Relaxed crystal structures

AmBO3 (Pnma), relaxed in r2SCAN+rVV10:
{"group": "Pnma", "cell": {"a": 5.708, "b": 5.04, "c": 7.965}, "sites": [["Am", "4c", 0.7594, 0.25, 0.4139], ["B", "4c", 0.9112, 0.25, 0.7633], ["O", "4c", 0.8974, 0.25, 0.9333], ["O", "8d", 0.9049, 0.4841, 0.675]]}

CmBO3 (Pnma), relaxed in r2SCAN+rVV10:
{"group": "Pnma", "cell": {"a": 5.665, "b": 5.031, "c": 8.038}, "sites": [["Cm", "4c", 0.7581, 0.25, 0.4145], ["B", "4c", 0.9164, 0.25, 0.763], ["O", "4c", 0.8999, 0.25, 0.9322], ["O", "8d", 0.9116, 0.4848, 0.6762]]}

Cm3BO6 (Cmc21), relaxed in r2SCAN+rVV10:
{"group": "Cmc2_1", "cell": {"a": 8.927, "b": 11.164, "c": 5.29}, "sites": [["Cm", "8b", 0.1888, 0.1097, 0], ["Cm", "4a", 0, 0.391, -0.0403], ["B", "4a", 0, 0.1919, 0.5462], ["O", "8b", 0.1589, 0.4894, 0.2353], ["O", "8b", 0.1361, 0.2516, 0.6648], ["O", "4a", 0, 0.206, 0.2663], ["O", "4a", 0, 0.0637, 0.6402]]}

Cm3O3(BO3) (C2/m), relaxed in r2SCAN+rVV10:
{"group": "C2/m", "cell": {"a": 16.587, "b": 5.616, "c": 6.555, "beta": 115.04}, "sites": [["Cm", "4i", 0.0507, 0.5, 0.3006], ["Cm", "4i", 0.2149, 0, 0.2967], ["Cm", "4i", 0.8828, 0, 0.2932], ["B", "4i", 0.1489, 0.5, 0.0002], ["O", "4i", 0.2302, 0.5, -0.0024], ["O", "8j", 0.1036, 0.2897, 1.0018], ["O", "4h", 0, 0.2514, 0.5], ["O", "8j", 0.1665, 0.2506, 0.5029]]}

Lu3BO6 (Cmc21), relaxed in r2SCAN+rVV10:
{"group": "Cmc2_1", "cell": {"a": 8.498, "b": 10.599, "c": 5.037}, "sites": [["Lu", "8b", 0.1898, 0.1077, 0], ["Lu", "4a", 0, 0.3948, 0.9509], ["B", "4a", 0, 0.1936, 0.5473], ["O", "8b", 0.1607, 0.4842, 0.2282], ["O", "8b", 0.1408, 0.2553, 0.6761], ["O", "4a", 0, 0.2072, 0.2512], ["O", "4a", 0, 0.0592, 0.6491]]}

CmBO3 (P212121), relaxed in r2SCAN+rVV10:
{"group": "P2_12_12_1", "cell": {"a": 4.161, "b": 4.783, "c": 10.926}, "sites": [["Cm", "4a", 0.2618, 0.1785, 0.8624], ["B", "4a", 0.6725, 0.301, 0.4306], ["O", "4a", 0.8175, 0.2048, 0.5487], ["O", "4a", 0.7462, 0.1198, 0.3272], ["O", "4a", 0.7501, 0.5955, 0.4096]]}

CmBO3 (P21/c), relaxed in r2SCAN+rVV10:
{"group": "P2_1/c", "cell": {"a": 4.742, "b": 4.171, "c": 12.253, "beta": 111.78}, "sites": [["Cm", "4e", 0.4365, 0.7427, 0.118], ["B", "4e", 0.9893, 0.1794, 0.1825], ["O", "4e", 0.0053, 0.3239, 0.2975], ["O", "4e", 0.7191, 0.2578, 0.0823], ["O", "4e", 0.2715, 0.2511, 0.1657]]}

CmBO3 (Pna21), relaxed in r2SCAN+rVV10:
{"group": "Pna2_1", "cell": {"a": 4.325, "b": 11.207, "c": 4.683}, "sites": [["Cm", "4a", 0.1877, 0.6192, 0.83], ["B", "4a", 0.7028, 0.6818, 0.3365], ["O", "4a", 0.884, 0.7907, 0.2421], ["O", "4a", 0.812, 0.5745, 0.1936], ["O", "4a", 0.7085, 0.6707, 0.6464]]}

Lu3BO6 (C2/m), relaxed in r2SCAN+rVV10:
{"group": "C2/m", "cell": {"a": 15.795, "b": 5.397, "c": 6.151, "beta": 114.85}, "sites": [["Lu", "4i", 0.0536, 0.5, 0.3095], ["Lu", "4i", 0.2151, 0, 0.3027], ["Lu", "4i", 0.8848, 0, 0.2963], ["B", "4i", 0.152, 0.5, 0.002], ["O", "4i", 0.2369, 0.5, 0.9993], ["O", "8j", 0.1038, 0.2828, 0.0049], ["O", "4h", 0, 0.2512, 0.5], ["O", "8j", 0.1674, 0.2508, 0.5082]]}

PaBO4 (I41/a), relaxed in r2SCAN+rVV10:
{"group": "I4_1/a", "origin": 2, "cell": {"a": 4.613, "c": 11.168}, "sites": [["Pa", "4b", 0, 0.25, 0.625], ["B", "4a", 0, 0.25, 0.125], ["O", "16f", 0.1323, 0.0085, 0.1949]]}

CmBO3 (P21/m), relaxed in r2SCAN+rVV10:
{"group": "P2_1/m", "cell": {"a": 4.091, "b": 5, "c": 6.23, "beta": 110.93}, "sites": [["Cm", "2e", 0.3418, 0.25, 0.7238], ["B", "2e", 0.2452, 0.25, 0.2451], ["O", "2e", 0.4573, 0.25, 0.1173], ["O", "4f", 0.1679, 0.0133, 0.3268]]}

CmBO3 (R-3c), relaxed in r2SCAN+rVV10:
{"group": "R-3c", "cell": {"a": 5.093, "c": 17.259}, "sites": [["Cm", "6b", 0, 0, 0], ["B", "6a", 0, 0, 0.25], ["O", "18e", 0.2706, 0, 0.25]]}
